Relaxed structures: Fm-3m NbC(100) on I4/mmm In(110)

10 cells of NbC(100) on 9 of In(110), with [021] along [1-11]; the film is strained by +0.1% and −0.9% in the plane and +0.3% along its normal. The learned potential PET-MAD placed the film on the substrate, for up to three pairs of terminations. DFT then relaxed up to 6 Å on each side of the interface, with the rest of the substrate held and the rest of the film rigid, and the same atoms of each slab alone.

The interface (60 C, 45 In and 60 Nb atoms), relaxed in r2SCAN+rVV10:
165
Lattice="9.9676 0 0 -0.0931 9.9672 0 0 0 38.4" pbc="T T F"
In -0.03 3.321 7.602
In 3.293 3.321 7.602
In 6.615 3.321 7.602
In -0.061 6.644 7.602
In 3.262 6.644 7.602
In 6.584 6.644 7.602
In -0.092 9.966 7.602
In 3.231 9.966 7.602
In 6.553 9.966 7.602
In 1.647 1.656 9.938
In 4.969 1.656 9.938
In 8.292 1.656 9.938
In 1.616 4.978 9.938
In 4.938 4.978 9.938
In 8.261 4.978 9.938
In 1.585 8.301 9.938
In 4.907 8.301 9.938
In 8.23 8.301 9.938
In 0 0 12.272
In 3.322 0 12.272
In 6.645 0 12.272
In -0.031 3.322 12.272
In 3.291 3.322 12.272
In 6.614 3.322 12.272
In -0.062 6.645 12.272
In 3.26 6.645 12.272
In 6.583 6.645 12.272
In 1.661 1.62 14.656
In 4.958 1.715 14.679
In 8.242 1.678 14.692
In 8.397 4.947 14.717
In 8.172 8.243 14.676
In 1.478 8.332 14.728
In 1.705 4.948 14.82
In 5.094 5.047 14.913
In 4.828 8.371 14.893
In -0.048 6.509 17.142
In 9.005 0.062 17.196
In 5.778 0.387 17.421
In 0.923 2.786 17.38
In 4.179 3.248 17.421
In 7.541 3.607 17.36
In 3.253 6.403 17.407
In 6.626 7.17 17.387
In 2.39 9.657 17.38
C 5.41 0.341 19.826
C 1.42 2.328 19.835
C 4.401 3.333 19.825
C 7.378 4.342 19.809
C 0.395 5.321 19.84
C 3.376 6.317 19.82
C 6.34 7.325 19.816
C 9.33 8.311 19.844
C 2.343 9.302 19.808
C 8.396 1.342 19.851
Nb 0.413 0.345 19.981
Nb 3.399 1.349 19.993
Nb 6.427 2.317 19.994
Nb 9.375 3.34 19.995
Nb 2.353 4.348 19.997
Nb 5.395 5.314 19.991
Nb 8.382 6.315 19.983
Nb 1.329 7.325 19.986
Nb 4.35 8.311 19.998
Nb 7.367 9.3 19.99
C 0.434 0.347 22.104
Nb 5.431 0.352 22.125
C 3.414 1.339 22.098
Nb 8.404 1.329 22.14
Nb 1.406 2.334 22.129
C 6.403 2.329 22.106
Nb 4.393 3.324 22.123
C 9.379 3.331 22.111
C 2.384 4.329 22.098
Nb 7.372 4.307 22.13
Nb 0.381 5.334 22.142
C 5.375 5.323 22.087
Nb 3.362 6.32 22.123
C 8.356 6.318 22.1
C 1.366 7.323 22.096
Nb 6.369 7.314 22.127
C 4.351 8.319 22.089
Nb 9.341 8.326 22.14
Nb 2.334 9.324 22.127
C 7.332 9.309 22.104
Nb 0.437 0.34 24.341
Nb 3.421 1.332 24.333
Nb 6.393 2.341 24.337
Nb 9.382 3.334 24.342
Nb 2.398 4.33 24.334
Nb 5.375 5.33 24.333
Nb 8.349 6.321 24.343
Nb 1.376 7.316 24.339
Nb 4.342 8.311 24.33
Nb 7.321 9.306 24.339
C 5.417 0.34 24.368
C 8.4 1.338 24.377
C 1.415 2.336 24.373
C 4.395 3.334 24.368
C 7.375 4.331 24.372
C 0.391 5.326 24.377
C 3.373 6.321 24.369
C 6.349 7.319 24.37
C 9.331 8.314 24.377
C 2.346 9.31 24.37
C 0.436 0.341 26.581
Nb 5.42 0.341 26.581
C 3.417 1.338 26.581
Nb 8.401 1.338 26.581
Nb 1.414 2.335 26.581
C 6.398 2.335 26.581
Nb 4.395 3.332 26.581
C 9.379 3.332 26.581
C 2.393 4.328 26.581
Nb 7.376 4.328 26.581
Nb 0.39 5.325 26.581
C 5.374 5.325 26.581
Nb 3.371 6.322 26.581
C 8.354 6.322 26.581
C 1.368 7.318 26.581
Nb 6.352 7.318 26.581
C 4.349 8.315 26.581
Nb 9.333 8.315 26.581
Nb 2.346 9.312 26.581
C 7.33 9.312 26.581
Nb 0.438 0.343 28.78
C 5.422 0.342 28.832
Nb 3.418 1.339 28.78
C 8.403 1.338 28.832
C 1.416 2.335 28.832
Nb 6.399 2.336 28.78
C 4.397 3.332 28.832
Nb 9.38 3.333 28.78
Nb 2.394 4.329 28.78
C 7.378 4.329 28.832
C 0.392 5.325 28.832
Nb 5.375 5.326 28.78
C 3.373 6.322 28.832
Nb 8.356 6.323 28.78
Nb 1.369 7.32 28.78
C 6.354 7.319 28.832
Nb 4.35 8.316 28.78
C 9.335 8.315 28.832
C 2.348 9.312 28.832
Nb 7.331 9.313 28.78
Nb 5.424 0.346 30.9
Nb 8.405 1.342 30.9
Nb 1.418 2.339 30.9
Nb 4.399 3.336 30.9
Nb 7.38 4.333 30.9
Nb 0.393 5.329 30.9
Nb 3.374 6.326 30.9
Nb 6.355 7.323 30.9
Nb 9.336 8.319 30.9
Nb 2.35 9.316 30.9
C 0.441 0.343 31.122
C 3.422 1.34 31.122
C 6.403 2.336 31.122
C 9.384 3.333 31.122
C 2.397 4.33 31.122
C 5.378 5.327 31.122
C 8.359 6.323 31.122
C 1.372 7.32 31.122
C 4.353 8.317 31.122
C 7.334 9.313 31.122

The strained slab of Fm-3m NbC(100) alone (60 C and 60 Nb atoms), relaxed in r2SCAN+rVV10:
120
Lattice="9.9676 0 0 -0.0931 9.9672 0 0 0 25.6" pbc="T T F"
C 5.438 0.331 7.173
C 8.418 1.328 7.173
C 1.432 2.325 7.173
C 4.413 3.322 7.173
C 7.394 4.318 7.173
C 0.407 5.315 7.173
C 3.388 6.312 7.173
C 6.369 7.309 7.173
C 9.35 8.305 7.173
C 2.363 9.302 7.173
Nb 0.454 0.331 7.354
Nb 3.435 1.328 7.354
Nb 6.416 2.325 7.354
Nb 9.396 3.322 7.354
Nb 2.41 4.318 7.354
Nb 5.391 5.315 7.354
Nb 8.372 6.312 7.354
Nb 1.385 7.309 7.354
Nb 4.366 8.305 7.354
Nb 7.347 9.302 7.354
C 0.454 0.332 9.428
C 3.435 1.328 9.428
C 6.416 2.325 9.428
C 9.397 3.322 9.428
C 2.41 4.319 9.428
C 5.391 5.315 9.428
C 8.372 6.312 9.428
C 1.386 7.309 9.428
C 4.366 8.305 9.428
C 7.347 9.302 9.428
Nb 5.437 0.332 9.502
Nb 8.419 1.328 9.502
Nb 1.432 2.324 9.502
Nb 4.413 3.322 9.502
Nb 7.393 4.319 9.502
Nb 0.407 5.315 9.502
Nb 3.389 6.312 9.502
Nb 6.37 7.308 9.502
Nb 9.35 8.306 9.502
Nb 2.363 9.302 9.502
Nb 0.453 0.332 11.675
C 5.436 0.332 11.724
Nb 3.435 1.328 11.675
C 8.419 1.328 11.724
C 1.431 2.326 11.724
Nb 6.415 2.326 11.675
C 4.414 3.321 11.724
Nb 9.398 3.321 11.675
Nb 2.41 4.319 11.675
C 7.393 4.319 11.724
C 0.408 5.315 11.724
Nb 5.392 5.315 11.675
C 3.387 6.313 11.724
Nb 8.37 6.313 11.675
Nb 1.386 7.308 11.675
C 6.37 7.308 11.724
Nb 4.366 8.306 11.675
C 9.349 8.306 11.724
C 2.365 9.302 11.724
Nb 7.349 9.301 11.675
C 0.454 0.332 13.932
Nb 5.438 0.332 13.932
C 3.435 1.328 13.932
Nb 8.419 1.328 13.932
Nb 1.432 2.325 13.932
C 6.416 2.325 13.932
Nb 4.413 3.322 13.932
C 9.397 3.322 13.932
C 2.41 4.319 13.932
Nb 7.394 4.319 13.932
Nb 0.407 5.315 13.932
C 5.391 5.315 13.932
Nb 3.388 6.312 13.932
C 8.372 6.312 13.932
C 1.385 7.309 13.932
Nb 6.369 7.309 13.932
C 4.367 8.306 13.932
Nb 9.35 8.306 13.932
Nb 2.364 9.302 13.932
C 7.347 9.302 13.932
Nb 0.455 0.333 16.131
Nb 3.436 1.33 16.131
Nb 6.417 2.326 16.131
Nb 9.398 3.323 16.131
Nb 2.411 4.32 16.131
Nb 5.392 5.316 16.131
Nb 8.373 6.313 16.131
Nb 1.387 7.31 16.131
Nb 4.368 8.307 16.131
Nb 7.349 9.303 16.131
C 5.44 0.332 16.183
C 8.421 1.329 16.183
C 1.434 2.325 16.183
C 4.415 3.322 16.183
C 7.396 4.319 16.183
C 0.409 5.316 16.183
C 3.39 6.312 16.183
C 6.371 7.309 16.183
C 9.352 8.306 16.183
C 2.366 9.303 16.183
Nb 5.441 0.336 18.251
Nb 8.422 1.333 18.251
Nb 1.436 2.329 18.251
Nb 4.417 3.326 18.251
Nb 7.398 4.323 18.251
Nb 0.411 5.32 18.251
Nb 3.392 6.316 18.251
Nb 6.373 7.313 18.251
Nb 9.354 8.31 18.251
Nb 2.367 9.307 18.251
C 0.458 0.333 18.472
C 3.439 1.33 18.472
C 6.42 2.327 18.472
C 9.401 3.324 18.472
C 2.415 4.32 18.472
C 5.396 5.317 18.472
C 8.377 6.314 18.472
C 1.39 7.31 18.472
C 4.371 8.307 18.472
C 7.352 9.304 18.472
